Relaxed point defects in ScBiSe3 (R3m)

Each is one defect in a periodic cell, named by the atoms that it adds and removes. Nearby atoms may have rearranged, and its site needn't be the most stable one. Unless it was free, the lattice is the bulk crystal's, which may come from another functional.

Se in place of one Sc atom (Bi10Sc9Se31, charge -5), loosely relaxed in r2SCAN+rVV10:
50
Lattice="9.9673 -3.4528 0 -3.9869 2.3018 -9.6004 0 13.8111 0" pbc="T T T"
Sc -0.084 9.221 -9.587
Sc 2.045 12.584 -9.583
Sc -2.046 12.84 -9.575
Sc -0.138 2.233 -9.539
Sc 1.878 5.748 -9.547
Sc -2.107 5.822 -9.491
Se -2.738 15.487 -9.269
Se 2.03 1.146 -8.355
Se 5.921 8.123 -8.355
Se 5.887 1.296 -8.291
Se 3.947 4.663 -8.308
Se 1.924 8.07 -8.265
Se -2.122 8.203 -8.28
Se 3.844 11.383 -8.3
Se -0.021 11.5 -8.339
Se -0.117 4.537 -8.235
Se -1.401 14.551 -7.601
Se 6.158 3.387 -5.683
Se 3.984 7.177 -5.625
Se 1.881 3.381 -5.496
Se 0.087 6.837 -5.44
Se -1.985 10.501 -5.433
Se 3.918 -0.028 -5.329
Se -2.028 3.447 -5.341
Se 1.926 10.463 -5.294
Se 5.943 10.467 -5.318
Se 0.073 13.798 -5.163
Bi 5.546 5.49 -3.996
Bi 8.031 2.372 -3.892
Bi 4.006 2.49 -3.928
Bi 2.309 5.609 -3.906
Bi -0.14 9.226 -3.811
Bi 3.914 9.232 -3.8
Bi 7.892 9.133 -3.715
Bi 5.99 -1.087 -3.642
Bi -0.02 2.306 -3.635
Bi 2.035 12.719 -3.558
Se 2.187 1.438 -1.909
Se -0.137 11.317 -1.849
Se 7.921 -2.229 -1.721
Se 7.844 4.59 -1.675
Se 0.006 4.692 -1.705
Se 5.888 8.04 -1.716
Se 1.958 8.094 -1.688
Se 5.912 1.208 -1.638
Se 4.001 11.487 -1.607
Se 3.901 4.618 -1.337
Sc 9.887 3.547 -0.09
Sc 7.854 6.931 -0.055
Sc 7.989 0.024 -0.046

Se in place of one Sc atom (Bi10Sc9Se31, charge -2, atomic moments summing to 0.7 μB), relaxed in r2SCAN+rVV10:
50
Lattice="9.9673 -3.4528 0 -3.9869 2.3018 -9.6004 0 13.8111 0" pbc="T T T"
Sc -2.09 5.516 -9.564
Sc 3.96 9.236 -9.593
Sc 2.015 12.576 -9.577
Se -3.429 3.13 -8.945
Se -2 7.978 -8.366
Se 1.965 1.127 -8.344
Se 0.02 4.555 -8.309
Se 3.946 4.599 -8.344
Se 1.95 7.996 -8.328
Se 5.956 7.998 -8.321
Se -0.07 11.449 -8.336
Se 3.804 11.368 -8.238
Se -1.824 14.821 -8.227
Se 5.759 1.695 -7.947
Se 3.962 -0.06 -5.459
Se -1.989 3.437 -5.382
Se 1.978 3.441 -5.425
Se 6.123 3.607 -5.43
Se 0.045 6.89 -5.397
Se 4.004 6.889 -5.395
Se 1.979 10.335 -5.41
Se 6.003 10.353 -5.377
Se -0.002 13.783 -5.365
Se -1.967 10.413 -5.336
Bi 3.978 2.243 -3.889
Bi -0.01 2.255 -3.751
Bi 7.999 2.33 -3.834
Bi 1.982 5.713 -3.798
Bi 3.976 9.195 -3.813
Bi 2.004 12.63 -3.781
Bi 5.985 -1.186 -3.734
Bi 5.988 5.758 -3.741
Bi 7.985 9.216 -3.69
Bi 0 9.262 -3.691
Se 2.199 1.194 -1.943
Se 7.892 -2.238 -1.734
Se 5.954 1.162 -1.721
Se -0.006 4.542 -1.688
Se 3.97 4.558 -1.694
Se 7.962 4.564 -1.683
Se 1.986 8.004 -1.699
Se 5.96 8.059 -1.68
Se -0.003 11.458 -1.712
Se 3.967 11.466 -1.692
Sc 7.842 0.018 -0.116
Sc 5.938 3.442 -0.064
Sc 1.951 10.32 -0.05
Sc 3.956 -0.033 -0.039
Sc 3.961 6.84 -0.035
Sc 0.002 6.861 -0.029

Se in place of one Bi atom (Bi9Sc10Se31, charge +1), relaxed in r2SCAN+rVV10:
50
Lattice="9.9673 -3.4528 0 -3.9869 2.3018 -9.6004 0 13.8111 0" pbc="T T T"
Sc 0.024 2.273 -9.591
Sc 5.963 5.747 -9.592
Sc -2.007 5.754 -9.59
Se 2.023 1.106 -8.278
Se 5.965 1.143 -8.301
Se -0.043 4.562 -8.261
Se 3.983 4.582 -8.294
Se 1.978 8.009 -8.331
Se -1.991 8.064 -8.313
Se 5.986 8.089 -8.328
Se 0.008 11.491 -8.316
Se 3.982 11.478 -8.331
Se -2.014 14.956 -8.337
Se 4.135 -0.057 -5.399
Se -2.091 3.377 -5.374
Se -0.039 6.875 -5.382
Se 3.988 6.973 -5.38
Se -1.993 10.426 -5.395
Se 6.016 10.531 -5.402
Se 2.011 3.433 -5.349
Se 5.996 3.469 -5.342
Se 2.012 10.362 -5.349
Se 0.065 13.822 -5.317
Se 6.007 -1.158 -4.217
Bi 1.968 5.744 -3.805
Bi 5.966 5.807 -3.804
Bi -0.046 9.185 -3.821
Bi 0.024 2.262 -3.675
Bi 4.022 2.319 -3.707
Bi 7.927 2.307 -3.673
Bi 3.954 9.228 -3.686
Bi 8.01 9.246 -3.712
Bi 2.04 12.613 -3.695
Se 7.958 -2.285 -1.711
Se 5.963 1.116 -1.682
Se 1.979 1.167 -1.687
Se 0.01 4.62 -1.67
Se 3.988 4.558 -1.694
Se 7.981 4.563 -1.693
Se 5.995 8.048 -1.688
Se 2.022 8.079 -1.713
Se -0.002 11.531 -1.735
Se 4.02 11.534 -1.689
Sc 9.937 -3.433 -0.036
Sc 7.977 -0.009 -0.031
Sc 5.957 3.384 -0.008
Sc 3.991 6.9 -0.026
Sc 7.945 6.886 -0.017
Sc 5.991 10.343 -0.04
Sc 2.045 10.368 -0.042

Sc in place of one Se atom (Bi10Sc11Se29, charge +1), loosely relaxed in r2SCAN+rVV10:
50
Lattice="9.9673 -3.4528 0 -3.9869 2.3018 -9.6004 0 13.8111 0" pbc="T T T"
Sc 4.045 2.332 -9.581
Sc 2.123 5.748 -9.598
Sc -1.944 5.751 -9.559
Sc -1.895 12.517 -9.551
Sc -3.93 16.037 -9.581
Sc 0.109 9.045 -9.495
Sc -3.882 9.145 -9.463
Sc 4.138 9.165 -9.514
Sc 2.071 12.416 -9.431
Se 0.073 4.45 -8.314
Se -1.824 14.919 -8.31
Se 1.937 1.098 -8.19
Se 6.048 1.055 -8.186
Se 4.032 4.558 -8.181
Se -1.906 7.956 -8.156
Se 2.134 7.959 -8.195
Se 6.104 7.982 -8.178
Se 0.049 11.372 -8.155
Se 4.132 11.424 -8.124
Sc -0.106 2.304 -6.727
Bi 3.917 1.657 -6.078
Se 6.126 3.466 -5.302
Se 4.038 6.859 -5.263
Se 6.025 10.277 -5.28
Se 2.163 10.583 -5.312
Se -1.972 3.446 -5.19
Se 1.861 3.368 -5.153
Se 0.157 6.982 -5.242
Se -1.954 10.36 -5.217
Se -0.055 13.884 -5.189
Bi 2.826 13.162 -4.167
Bi 8.049 2.409 -3.709
Bi 4.001 9.217 -3.741
Bi 0.159 9.392 -3.703
Bi 5.835 -1.256 -3.628
Bi 5.98 5.629 -3.633
Bi 2.074 5.787 -3.603
Bi 7.946 9.162 -3.602
Bi -0.052 2.197 -3.364
Se 2.036 1.146 -1.628
Se 6.13 1.105 -1.641
Se 8.096 4.55 -1.594
Se 2.078 7.948 -1.573
Se 4.048 4.521 -1.546
Se 0.068 4.589 -1.512
Se 6.075 7.981 -1.544
Se 4.207 11.351 -1.48
Se 0.143 11.47 -1.545
Se 8.028 -2.409 -1.399
Sc 4.058 0.014 -0.371

Sc in place of one Se atom (Bi10Sc11Se29, charge +3), loosely relaxed in r2SCAN+rVV10:
50
Lattice="9.9673 -3.4528 0 -3.9869 2.3018 -9.6004 0 13.8111 0" pbc="T T T"
Sc 3.901 2.348 -9.565
Sc 2.058 5.787 -9.57
Sc 0.017 9.197 -9.581
Sc 3.99 9.21 -9.591
Sc 1.968 12.63 -9.582
Sc 5.988 5.738 -9.541
Se 1.96 1.136 -8.277
Se -1.979 8.026 -8.262
Se 2.01 8.032 -8.262
Se 5.979 8.053 -8.268
Se -0.011 11.493 -8.258
Se 3.991 11.5 -8.292
Se -2.013 15.03 -8.252
Se 6.043 1.08 -8.215
Se -0.117 4.523 -8.189
Se 3.973 4.584 -8.213
Sc -2.039 3.393 -6.934
Se 4.058 -0.001 -5.37
Se 1.965 3.463 -5.355
Se 4.002 6.935 -5.374
Se -1.983 10.395 -5.397
Se 2.002 10.372 -5.394
Se 6.012 10.43 -5.358
Se 0.02 13.891 -5.355
Se 6.038 3.442 -5.344
Se -0.018 6.878 -5.345
Bi 6.112 -1.08 -3.814
Bi 3.975 2.307 -3.794
Bi 2.009 5.751 -3.769
Bi 6 5.798 -3.773
Bi 0.022 9.233 -3.813
Bi 3.978 9.214 -3.768
Bi 7.976 9.223 -3.787
Bi 2.022 12.669 -3.776
Bi -0.087 2.348 -3.743
Bi 7.98 2.321 -3.712
Se 1.946 1.169 -1.715
Se 7.968 4.511 -1.675
Se 2.001 8.047 -1.657
Se 5.996 8.043 -1.67
Se 7.972 -2.256 -1.626
Se 5.969 1.175 -1.6
Se -0.023 4.59 -1.586
Se 4.015 4.569 -1.618
Se 0.022 11.477 -1.647
Se 3.962 11.523 -1.65
Sc 4.054 -0.065 -0.125
Sc 1.993 3.556 -0.101
Sc 9.861 10.299 -0.144
Sc 1.995 10.224 -0.031

Sc in place of one Se atom (Bi10Sc11Se29, charge +5), relaxed in r2SCAN+rVV10:
50
Lattice="9.9673 -3.4528 0 -3.9869 2.3018 -9.6004 0 13.8111 0" pbc="T T T"
Sc 1.994 5.749 -9.583
Sc 5.974 5.782 -9.575
Sc 4.013 9.131 -9.568
Sc 5.939 12.641 -9.556
Sc -1.98 12.694 -9.583
Sc -1.995 5.755 -9.524
Sc -0.046 9.105 -9.539
Se 5.811 1.166 -8.308
Se 0.004 4.493 -8.265
Se 3.958 4.499 -8.286
Se 1.996 8.035 -8.271
Se 6.02 8.044 -8.265
Se 0.047 11.502 -8.337
Se 3.887 11.549 -8.319
Se -1.953 14.996 -8.284
Se -2.026 8.027 -8.23
Sc 2.09 1.17 -6.585
Se 4.001 6.963 -5.464
Se 0.1 13.838 -5.453
Se 3.98 0.04 -5.352
Se 2.034 3.433 -5.398
Se 5.965 3.409 -5.442
Se -2.004 3.473 -5.397
Se 0.037 6.95 -5.404
Se -1.989 10.371 -5.428
Se 1.974 10.408 -5.406
Se 6.05 10.373 -5.395
Bi 5.967 5.683 -3.898
Bi 3.984 9.244 -3.899
Bi -0.05 2.381 -3.802
Bi 7.991 2.356 -3.836
Bi -0.041 9.214 -3.782
Bi 6.094 -1.225 -3.689
Bi 2.056 5.996 -3.727
Bi 7.867 9.069 -3.734
Bi 1.962 12.583 -3.685
Bi 4.048 2.349 -3.649
Se 0.129 4.634 -1.753
Se 6.055 7.934 -1.804
Se 1.853 1.232 -1.706
Se 7.981 4.596 -1.659
Se 2.021 7.995 -1.695
Se 0.033 11.534 -1.651
Se 7.853 -2.223 -1.635
Se 5.947 1.092 -1.612
Se 3.984 4.583 -1.643
Se 4.033 11.559 -1.592
Sc 3.677 0.175 -0.254
Sc 8.233 0.2 -0.289
Sc 5.946 10.007 -0.282

Sc in place of one Se atom (Bi10Sc11Se29, charge -1, atomic moments summing to 1.4 μB), loosely relaxed in r2SCAN+rVV10:
50
Lattice="9.9673 -3.4528 0 -3.9869 2.3018 -9.6004 0 13.8111 0" pbc="T T T"
Sc -1.999 5.696 -9.555
Sc 5.99 5.693 -9.568
Sc 3.952 9.139 -9.553
Sc 5.863 12.504 -9.587
Sc 1.928 5.72 -9.536
Sc -0.017 9.102 -9.499
Se 2.003 1.104 -8.294
Se 5.887 1.068 -8.278
Se 3.953 4.475 -8.262
Se -0.092 11.443 -8.272
Se -0.039 4.514 -8.222
Se -2.063 7.962 -8.2
Se 1.963 7.963 -8.178
Se 5.952 7.977 -8.241
Se 3.881 11.454 -8.224
Se -2.056 14.875 -8.235
Sc 3.981 2.208 -6.789
Bi 0.307 13.452 -5.696
Se 5.92 10.364 -5.397
Se -1.994 3.371 -5.333
Se 1.98 3.42 -5.286
Se 0 6.873 -5.303
Se 4.002 6.945 -5.295
Se -2.06 10.215 -5.342
Se 3.777 -0.018 -5.176
Se 5.925 3.394 -5.184
Se 1.912 10.51 -5.163
Bi 8.028 9.158 -3.907
Bi 5.896 -1.199 -3.799
Bi -0.025 1.961 -3.828
Bi 8.028 2.171 -3.696
Bi 2 5.792 -3.721
Bi 0.02 9.262 -3.719
Bi 3.888 9.342 -3.736
Bi 5.941 5.787 -3.642
Bi 3.827 2.145 -3.485
Se 7.915 -2.403 -1.676
Se 5.907 1.116 -1.624
Se 7.907 4.501 -1.561
Se 0.015 4.61 -1.633
Se 3.933 4.555 -1.55
Se 1.973 7.969 -1.614
Se -0.1 11.445 -1.589
Se 3.965 11.479 -1.575
Se 1.889 1.101 -1.514
Se 5.889 7.938 -1.55
Sc 7.977 -0.077 -0.242
Sc 3.862 -0.053 -0.001
Sc 5.898 10.246 -0.038
Sc 1.908 10.321 -0.025

Sc in place of one Se atom (Bi10Sc11Se29, charge -3), loosely relaxed in r2SCAN+rVV10:
50
Lattice="9.9673 -3.4528 0 -3.9869 2.3018 -9.6004 0 13.8111 0" pbc="T T T"
Sc -0.165 2.321 -9.585
Sc 3.902 9.173 -9.575
Sc 1.881 5.742 -9.548
Sc -2.056 5.775 -9.542
Sc -0.067 9.217 -9.492
Sc 1.885 12.632 -9.55
Sc 5.814 12.602 -9.518
Se 1.994 1.236 -8.252
Se 3.937 4.553 -8.255
Se 5.92 8.005 -8.304
Se 5.81 1.22 -8.208
Se -0.081 4.602 -8.199
Se -2.099 8.03 -8.188
Se 1.923 8.012 -8.199
Se -0.128 11.503 -8.187
Se 3.845 11.461 -8.197
Se -2.119 14.929 -8.241
Sc 3.863 2.357 -6.738
Se 5.649 10.285 -5.673
Bi -0.012 14.305 -5.709
Se -1.877 3.451 -5.431
Se -0.069 6.872 -5.321
Se 3.994 6.971 -5.303
Se -2.096 10.192 -5.311
Se 1.852 10.278 -5.326
Se 3.948 0.141 -5.185
Se 1.869 3.362 -5.161
Se 5.798 3.468 -5.129
Bi 7.881 9.604 -4.032
Bi 6.477 -1.505 -3.869
Bi 1.679 12.824 -3.897
Bi 7.928 2.068 -3.804
Bi 1.98 5.751 -3.817
Bi 3.904 9.337 -3.774
Bi -0.137 9.207 -3.713
Bi 5.943 5.855 -3.622
Bi 3.729 2.227 -3.408
Se -0.007 4.625 -1.66
Se 5.853 1.188 -1.566
Se 7.864 4.559 -1.571
Se 1.95 8.013 -1.604
Se -0.091 11.508 -1.605
Se 3.881 4.617 -1.515
Se 5.861 8.021 -1.527
Se 3.98 11.524 -1.528
Se 7.907 -2.344 -1.363
Se 1.85 1.151 -1.437
Sc 7.951 0.013 -0.305
Sc 0.004 6.872 -0.017
Sc 1.938 10.344 -0.035

Sc in place of one Se atom (Bi10Sc11Se29, charge +2, atomic moments summing to 0.7 μB), loosely relaxed in r2SCAN+rVV10:
50
Lattice="9.9673 -3.4528 0 -3.9869 2.3018 -9.6004 0 13.8111 0" pbc="T T T"
Sc 2.124 5.754 -9.588
Sc -1.905 12.529 -9.551
Sc -3.948 16.049 -9.567
Sc -1.943 5.769 -9.53
Sc 0.101 9.058 -9.499
Sc -3.887 9.161 -9.457
Sc 4.122 9.177 -9.509
Sc 2.062 12.46 -9.483
Se 0.078 4.468 -8.285
Se -1.809 14.931 -8.29
Se 1.969 1.112 -8.188
Se 6.002 1.077 -8.172
Se 4.037 4.551 -8.17
Se 2.128 7.974 -8.198
Se 6.096 8.002 -8.181
Se 0.061 11.408 -8.19
Se -1.908 7.979 -8.15
Se 4.092 11.459 -8.145
Sc -0.045 2.308 -6.739
Bi 3.966 1.562 -5.969
Se 6.116 3.424 -5.33
Se 4.04 6.858 -5.291
Se 6.081 10.303 -5.28
Se 2.141 10.518 -5.318
Se -1.925 3.412 -5.179
Se 1.93 3.357 -5.164
Se 0.143 6.963 -5.247
Se -1.954 10.342 -5.223
Se 0.059 13.854 -5.185
Bi 2.544 12.981 -3.985
Bi 4.041 9.19 -3.753
Bi 5.861 -1.217 -3.707
Bi 8.045 2.396 -3.692
Bi 5.965 5.612 -3.659
Bi 0.137 9.329 -3.697
Bi 2.085 5.784 -3.607
Bi 7.972 9.125 -3.583
Bi 0.016 2.226 -3.348
Se 6.119 1.12 -1.648
Se 2.025 1.151 -1.58
Se 8.089 4.555 -1.593
Se 2.085 7.958 -1.585
Se 6.077 7.998 -1.584
Se 4.133 11.432 -1.582
Se 8.007 -2.369 -1.468
Se 4.042 4.525 -1.535
Se 0.076 4.594 -1.519
Se 0.133 11.484 -1.547
Sc 4.079 0.033 -0.346
Sc 8.024 0.054 -0.001

Sc in place of one Se atom (Bi10Sc11Se29, charge +4, atomic moments summing to 0.5 μB), relaxed in r2SCAN+rVV10:
50
Lattice="9.9673 -3.4528 0 -3.9869 2.3018 -9.6004 0 13.8111 0" pbc="T T T"
Sc 1.992 5.75 -9.586
Sc 5.964 5.76 -9.579
Sc -0.038 9.125 -9.555
Sc 4.008 9.164 -9.572
Sc 5.972 12.643 -9.564
Sc -1.985 12.689 -9.587
Sc -1.997 5.743 -9.549
Se 5.854 1.158 -8.307
Se 0.004 4.513 -8.269
Se 3.958 4.513 -8.286
Se -2.017 8.027 -8.253
Se 1.995 8.043 -8.283
Se 6.008 8.039 -8.28
Se 0.035 11.506 -8.334
Se 3.915 11.558 -8.313
Se -1.949 14.979 -8.278
Sc 2.056 1.162 -6.715
Se 0.082 13.834 -5.456
Se 3.978 0.037 -5.383
Se 2.029 3.43 -5.418
Se 5.971 3.436 -5.415
Se -1.985 3.469 -5.384
Se 0.027 6.948 -5.395
Se 3.987 6.95 -5.429
Se -2.002 10.368 -5.415
Se 1.981 10.398 -5.405
Se 6.037 10.367 -5.389
Bi 3.976 9.244 -3.864
Bi 7.987 2.346 -3.81
Bi -0.018 2.361 -3.795
Bi 5.957 5.702 -3.845
Bi -0.041 9.222 -3.785
Bi 6.095 -1.217 -3.706
Bi 4.033 2.331 -3.686
Bi 2.028 5.958 -3.723
Bi 7.873 9.082 -3.732
Bi 1.976 12.604 -3.717
Se 6.051 8.02 -1.767
Se 7.883 -2.245 -1.683
Se 1.915 1.194 -1.684
Se 0.065 4.604 -1.721
Se 3.986 4.585 -1.655
Se 7.979 4.604 -1.661
Se 2.012 7.985 -1.705
Se 0.032 11.532 -1.657
Se 5.952 1.116 -1.649
Se 4.005 11.544 -1.64
Sc 3.786 0.116 -0.191
Sc 8.14 0.128 -0.215
Sc 5.954 10.144 -0.202

Sc in place of one Se atom (Bi10Sc11Se29, charge -2, atomic moments summing to 0.7 μB), loosely relaxed in r2SCAN+rVV10:
50
Lattice="9.9673 -3.4528 0 -3.9869 2.3018 -9.6004 0 13.8111 0" pbc="T T T"
Sc -0.165 2.316 -9.585
Sc -2.064 5.768 -9.561
Sc 1.882 5.756 -9.558
Sc 3.895 9.163 -9.551
Sc -2.042 12.639 -9.596
Sc 5.814 12.612 -9.599
Sc -0.072 9.218 -9.497
Se 1.967 1.182 -8.287
Se 5.838 1.154 -8.26
Se 3.924 4.575 -8.275
Se 5.923 8.031 -8.267
Se -2.137 14.943 -8.272
Se -0.078 4.585 -8.217
Se -2.092 8.025 -8.204
Se 1.91 8.008 -8.2
Se -0.079 11.51 -8.209
Se 3.886 11.475 -8.217
Sc 3.886 2.363 -6.802
Bi -0.106 14.235 -5.626
Se -0.046 6.862 -5.352
Se 5.85 10.431 -5.364
Se -1.958 3.399 -5.259
Se 4.004 6.986 -5.301
Se -2.063 10.262 -5.33
Se 1.913 10.302 -5.308
Se 3.921 0.056 -5.242
Se 1.851 3.354 -5.208
Se 5.855 3.464 -5.182
Bi 8.004 9.352 -3.88
Bi 7.965 2.133 -3.75
Bi 1.96 5.723 -3.817
Bi 1.663 12.812 -3.815
Bi 6.061 -1.137 -3.742
Bi 5.943 5.833 -3.654
Bi -0.086 9.184 -3.747
Bi 3.91 9.304 -3.689
Bi 3.727 2.283 -3.489
Se -0.01 4.642 -1.658
Se 7.855 -2.36 -1.615
Se 5.872 1.179 -1.623
Se 3.896 4.607 -1.555
Se 7.883 4.578 -1.573
Se 1.94 8.021 -1.613
Se -0.097 11.482 -1.613
Se 1.883 1.159 -1.488
Se 5.861 7.986 -1.54
Se 3.953 11.503 -1.544
Sc 7.942 -0.011 -0.251
Sc 9.958 3.43 -0.007
Sc 5.908 10.32 -0.004

Sc in place of one Se atom (Bi10Sc11Se29, charge -4, atomic moments summing to 0.7 μB), loosely relaxed in r2SCAN+rVV10:
50
Lattice="9.9673 -3.4528 0 -3.9869 2.3018 -9.6004 0 13.8111 0" pbc="T T T"
Sc 1.875 5.736 -9.562
Sc -2.071 5.773 -9.559
Sc 3.902 9.173 -9.568
Sc 1.891 12.63 -9.556
Sc -0.068 9.212 -9.514
Sc 5.817 12.62 -9.506
Se 1.934 1.225 -8.262
Se 5.915 7.999 -8.293
Se -2.11 14.924 -8.254
Se 5.882 1.208 -8.182
Se -0.081 4.595 -8.216
Se 3.919 4.61 -8.227
Se -2.094 8.031 -8.2
Se 1.911 8.012 -8.207
Se -0.125 11.491 -8.199
Se 3.837 11.456 -8.189
Sc 3.849 2.355 -6.756
Se 5.638 10.276 -5.662
Bi -0.009 14.292 -5.732
Se -1.872 3.454 -5.427
Se -0.074 6.883 -5.311
Se 3.985 6.952 -5.305
Se -2.092 10.229 -5.291
Se 1.848 10.271 -5.32
Se 3.955 0.116 -5.233
Se 5.841 3.478 -5.172
Se 1.822 3.346 -5.139
Bi 7.92 9.677 -3.953
Bi 6.486 -1.496 -3.864
Bi 1.675 12.83 -3.908
Bi 7.908 2.069 -3.799
Bi 1.957 5.733 -3.81
Bi 3.915 9.33 -3.784
Bi -0.142 9.219 -3.704
Bi 5.943 5.848 -3.637
Bi 3.751 2.206 -3.479
Se -0.027 4.629 -1.654
Se 5.881 1.184 -1.579
Se 7.865 4.562 -1.578
Se 1.943 8.009 -1.598
Se -0.09 11.493 -1.564
Se 1.856 1.157 -1.455
Se 3.884 4.613 -1.535
Se 5.872 8.018 -1.537
Se 3.971 11.506 -1.545
Se 7.917 -2.337 -1.33
Sc 7.958 0.026 -0.181
Sc 3.834 0.022 -0.015
Sc 9.958 3.413 -0.014
Sc 1.933 10.338 -0.033

Bi in place of one Se atom (Bi11Sc10Se29, charge -1), relaxed in r2SCAN+rVV10:
50
Lattice="9.9673 -3.4528 0 -3.9869 2.3018 -9.6004 0 13.8111 0" pbc="T T T"
Sc -0.001 9.192 -9.582
Sc 3.996 9.198 -9.566
Sc -1.984 12.621 -9.583
Sc 1.986 12.658 -9.591
Se 1.993 1.148 -8.29
Se 5.959 1.149 -8.339
Se 0.014 4.599 -8.33
Se 3.985 4.588 -8.302
Se -2.006 8.021 -8.295
Se 1.984 8.044 -8.273
Se 5.978 8.026 -8.26
Se -0.001 11.473 -8.263
Se 3.991 11.519 -8.277
Se -2.008 14.943 -8.308
Bi -1.97 3.475 -5.923
Se 3.952 0.036 -5.393
Se 2.046 3.49 -5.391
Se 5.954 3.497 -5.39
Se 0.054 6.953 -5.395
Se 5.995 10.33 -5.38
Se -1.974 10.362 -5.358
Se 0.028 13.77 -5.376
Se 4.015 6.93 -5.339
Se 2.02 10.379 -5.342
Bi 6.032 -1.104 -3.882
Bi 7.964 2.239 -3.884
Bi -0.058 2.338 -3.884
Bi 3.972 2.299 -3.759
Bi 1.983 5.755 -3.767
Bi 0 9.193 -3.75
Bi 7.979 9.216 -3.751
Bi 5.993 5.739 -3.741
Bi 4.004 9.229 -3.729
Bi 2.004 12.676 -3.725
Se 7.965 -2.307 -1.667
Se 5.989 1.173 -1.674
Se 0.002 4.603 -1.675
Se 3.998 4.612 -1.665
Se 1.996 8.043 -1.653
Se 2.044 1.121 -1.63
Se 7.987 4.674 -1.609
Se 5.979 8.057 -1.637
Se 0.005 11.499 -1.645
Se 3.948 11.463 -1.597
Sc 1.988 3.453 -0.055
Sc 3.994 -0.025 -0.041
Sc 7.94 0.011 -0.049
Sc 6.022 3.47 -0.03
Sc 9.962 3.45 -0.008
Sc 9.946 10.345 -0.046
